Relaxed point defects in FeCo2Ga3 (P4/mmm)

Each is one defect in a periodic cell, named by the atoms that it adds and removes. Nearby atoms may have rearranged, and its site needn't be the most stable one. Unless it was free, the lattice is the bulk crystal's, which may come from another functional.

One Fe vacancy (Co32Fe15Ga48, net moment 2.5 μB), relaxed in r2SCAN:
95
Lattice="-11.1894 0 0 5.5947 5.5947 9.2326 0 22.3787 18.4652" pbc="T T T"
Fe -8.358 0 0
Fe -5.595 0 0
Fe -2.832 0 0
Ga -9.813 1.376 1.577
Ga -6.994 1.405 1.646
Ga -4.195 1.405 1.646
Ga -1.376 1.376 1.577
Co -8.393 2.796 3.138
Co -5.595 2.799 3.149
Co -2.796 2.796 3.138
Co 0 2.777 3.109
Ga -6.995 4.195 4.627
Ga -4.195 4.195 4.627
Ga -1.401 4.194 4.616
Ga 1.401 4.194 4.616
Co -8.372 5.595 6.123
Co -5.595 5.595 6.11
Co -2.817 5.595 6.123
Co 0 5.595 6.093
Ga -1.399 7 7.587
Ga 1.399 7 7.587
Ga -6.971 6.971 7.656
Ga -4.219 6.971 7.656
Fe -5.595 8.426 9.233
Fe -2.795 8.394 9.233
Fe 0 8.392 9.233
Fe 2.795 8.394 9.233
Fe -8.392 11.189 9.233
Fe -5.595 11.189 9.233
Fe -2.798 11.189 9.233
Fe 0 11.189 9.233
Ga -7 9.79 10.878
Ga -4.19 9.79 10.878
Ga -1.399 9.79 10.88
Ga 1.399 9.79 10.88
Ga -9.79 12.588 10.88
Ga -7 12.589 10.878
Ga -4.19 12.589 10.878
Ga -1.399 12.588 10.88
Co -5.595 14.007 12.342
Co -5.595 11.189 12.373
Co -2.795 11.189 12.382
Co 0 11.189 12.376
Co 2.795 11.189 12.382
Co -8.391 13.988 12.37
Co -2.798 13.988 12.37
Co 0 13.985 12.382
Ga -4.194 12.59 13.849
Ga 4.194 12.59 13.849
Ga -6.995 15.384 13.838
Ga -4.195 15.384 13.838
Ga -1.401 15.383 13.849
Ga 1.401 15.383 13.849
Ga -1.4 12.589 13.86
Ga 1.4 12.589 13.86
Co -5.595 13.989 15.316
Co -2.796 13.986 15.327
Co 2.796 13.986 15.327
Co -8.39 16.784 15.316
Co -5.595 16.784 15.322
Co -2.799 16.784 15.316
Co 0 16.784 15.325
Co 0 13.967 15.356
Ga -4.196 15.385 16.818
Ga -1.405 15.385 16.819
Ga 1.405 15.385 16.819
Ga 4.196 15.385 16.818
Ga -6.994 18.183 16.818
Ga -4.196 18.183 16.818
Ga -1.405 18.183 16.819
Ga 1.405 18.183 16.819
Fe 0 19.547 18.465
Fe -5.595 19.582 18.465
Fe -2.799 19.579 18.465
Fe 2.799 19.579 18.465
Ga -1.376 21.003 20.042
Ga 1.376 21.003 20.042
Ga -6.994 20.974 20.111
Ga -4.195 20.974 20.111
Co -5.595 22.379 21.605
Co -2.777 22.379 21.575
Co 0 22.379 21.588
Co 2.777 22.379 21.575
Ga -4.194 23.779 23.081
Ga -1.4 23.779 23.07
Ga 1.4 23.779 23.07
Ga 4.194 23.779 23.081
Co 0 25.174 24.548
Co -5.595 25.196 24.588
Co -2.798 25.177 24.56
Co 2.798 25.177 24.56
Ga -4.219 26.597 26.121
Ga -1.399 26.569 26.052
Ga 1.399 26.569 26.052
Ga 4.219 26.597 26.121

One Co vacancy (Co31Fe16Ga48, net moment 1.2 μB), relaxed in r2SCAN:
95
Lattice="-11.1894 0 0 5.5947 5.5947 9.2326 0 22.3787 18.4652" pbc="T T T"
Fe 0 0 0.001
Ga -6.991 1.401 1.64
Ga -4.198 1.401 1.64
Ga -9.83 1.359 1.712
Ga -1.359 1.359 1.712
Co -8.404 2.785 3.14
Co -5.595 2.799 3.141
Co -2.785 2.785 3.14
Co 0 2.85 3.139
Ga -6.997 4.193 4.617
Ga -4.193 4.193 4.617
Ga -1.4 4.197 4.62
Ga 1.4 4.197 4.62
Co -8.393 5.595 6.096
Co -5.595 5.595 6.101
Co -2.797 5.595 6.096
Co 0 5.595 6.102
Ga -7 7 7.589
Ga -4.189 7 7.589
Ga -1.398 7 7.587
Ga 1.398 7 7.587
Fe 0 5.595 9.224
Fe -2.8 8.39 9.24
Fe 0 8.394 9.235
Fe 2.8 8.39 9.24
Fe -8.394 11.189 9.235
Fe -2.795 11.189 9.235
Fe 0 11.189 9.236
Fe -5.595 8.366 9.253
Ga -6.995 9.793 10.873
Ga -4.194 9.793 10.873
Ga -1.401 9.788 10.881
Ga 1.401 9.788 10.881
Ga -9.788 12.59 10.881
Ga -6.995 12.586 10.873
Ga -4.194 12.586 10.873
Ga -1.401 12.59 10.881
Co -5.595 11.189 12.373
Co -2.796 11.189 12.374
Co 0 11.189 12.376
Co 2.796 11.189 12.374
Co -5.595 13.934 12.371
Co -8.38 13.999 12.372
Co -2.81 13.999 12.372
Co 0 13.985 12.374
Ga -6.951 15.428 13.785
Ga -4.238 15.428 13.785
Ga -4.195 12.587 13.852
Ga -1.402 12.591 13.85
Ga 1.402 12.591 13.85
Ga 4.195 12.587 13.852
Ga -1.398 15.384 13.852
Ga 1.398 15.384 13.852
Co -5.595 14.01 15.302
Co -2.805 13.995 15.318
Co 0 13.987 15.329
Co 2.805 13.995 15.318
Co -8.369 16.784 15.302
Co -5.595 16.784 15.345
Co -2.82 16.784 15.302
Co 0 16.784 15.334
Ga -4.193 15.383 16.82
Ga -1.406 15.386 16.82
Ga 1.406 15.386 16.82
Ga 4.193 15.383 16.82
Ga -6.996 18.186 16.82
Ga -4.193 18.186 16.82
Ga -1.406 18.183 16.82
Ga 1.406 18.183 16.82
Fe 0 16.784 18.457
Fe -5.595 19.579 18.467
Fe -2.795 19.584 18.472
Fe 0 19.607 18.485
Fe 2.795 19.584 18.472
Fe -8.418 22.379 18.485
Fe -2.772 22.379 18.485
Ga -6.991 20.978 20.106
Ga -4.198 20.978 20.106
Ga -1.359 21.02 20.177
Ga 1.359 21.02 20.177
Co -5.595 22.379 21.605
Co -2.85 22.379 21.604
Co 2.85 22.379 21.604
Ga -1.356 23.735 23.018
Ga 1.356 23.735 23.018
Ga -4.197 23.779 23.085
Ga 4.197 23.779 23.085
Co 0 25.153 24.535
Co -5.595 25.175 24.562
Co -2.789 25.168 24.55
Co 2.789 25.168 24.55
Ga -4.189 26.568 26.055
Ga -1.398 26.568 26.052
Ga 1.398 26.568 26.052
Ga 4.189 26.568 26.055

One Ga vacancy (Co32Fe16Ga47, net moment 1.8 μB), relaxed in r2SCAN:
95
Lattice="-11.1894 0 0 5.5947 5.5947 9.2326 0 22.3787 18.4652" pbc="T T T"
Fe -8.401 0.009 0.015
Fe -9.78 1.388 1.606
Ga -7.021 1.412 1.64
Ga -4.19 1.392 1.646
Ga -1.319 1.418 1.563
Co -8.395 2.809 3.124
Co -5.585 2.799 3.145
Co -2.77 2.792 3.1
Co 0.002 2.795 3.096
Ga -9.79 4.196 4.598
Ga -6.989 4.201 4.619
Ga -4.19 4.198 4.619
Ga -1.399 4.197 4.606
Co -8.393 5.598 6.096
Co -5.591 5.617 6.126
Co -2.805 5.602 6.111
Co -0.002 5.589 6.081
Ga -1.402 6.99 7.592
Ga 1.398 6.986 7.585
Ga -6.974 7.012 7.656
Ga -4.242 7.039 7.741
Fe 2.79 5.591 9.223
Fe -2.733 8.423 9.248
Fe 0.013 8.396 9.22
Fe 2.763 8.392 9.238
Fe -11.186 11.192 9.236
Ga -4.216 9.711 10.796
Ga -6.972 9.77 10.804
Ga -1.393 9.8 10.884
Ga 1.402 9.795 10.878
Ga -9.789 12.586 10.878
Ga -6.998 12.585 10.878
Ga -4.19 12.582 10.878
Ga -1.399 12.587 10.88
Co -5.59 11.162 12.333
Co -2.797 11.19 12.373
Co 0.004 11.193 12.38
Co 2.799 11.188 12.374
Co -8.396 13.983 12.38
Co -5.596 13.977 12.377
Co -2.8 13.993 12.371
Co 0.005 13.982 12.383
Ga -4.195 12.583 13.846
Ga -4.195 15.385 13.843
Ga -1.401 12.587 13.861
Ga 1.401 12.586 13.872
Ga 4.194 12.582 13.851
Ga -6.998 15.381 13.851
Ga -1.398 15.384 13.859
Ga 1.399 15.388 13.861
Co -5.593 13.98 15.326
Co -2.779 13.988 15.347
Co -8.395 16.785 15.328
Co -5.593 16.788 15.297
Co -2.798 16.784 15.317
Co -0.001 16.766 15.347
Co 0.003 13.984 15.354
Co 2.775 13.983 15.359
Ga -4.194 15.394 16.809
Ga 4.201 15.395 16.811
Ga -6.991 18.183 16.812
Ga -4.195 18.182 16.803
Ga -1.408 18.181 16.809
Ga 1.406 18.183 16.818
Ga -1.375 15.362 16.883
Ga 1.38 15.366 16.888
Fe -2.799 16.785 18.452
Fe 0 16.819 18.471
Fe 2.801 16.792 18.455
Fe -5.591 19.577 18.454
Fe -2.8 19.578 18.469
Fe -0.004 19.569 18.452
Fe 2.794 19.583 18.478
Fe -0.031 22.314 18.48
Fe -5.597 22.382 18.478
Ga -6.98 20.966 20.113
Ga -4.195 20.981 20.113
Ga -1.408 20.974 20.116
Ga 1.385 21.008 20.106
Co -5.601 22.381 21.604
Co -2.798 22.378 21.605
Co -0.012 22.381 21.589
Co 2.794 22.382 21.568
Ga 1.397 23.779 23.028
Ga -6.993 23.777 23.075
Ga -4.191 23.776 23.078
Ga -1.398 23.777 23.063
Co -2.792 25.178 24.546
Co 2.793 25.174 24.53
Co -5.588 25.174 24.558
Co 0 25.176 24.552
Ga 1.398 26.573 26.044
Ga 4.187 26.57 26.044
Ga -4.193 26.578 26.057
Ga -1.402 26.578 26.057
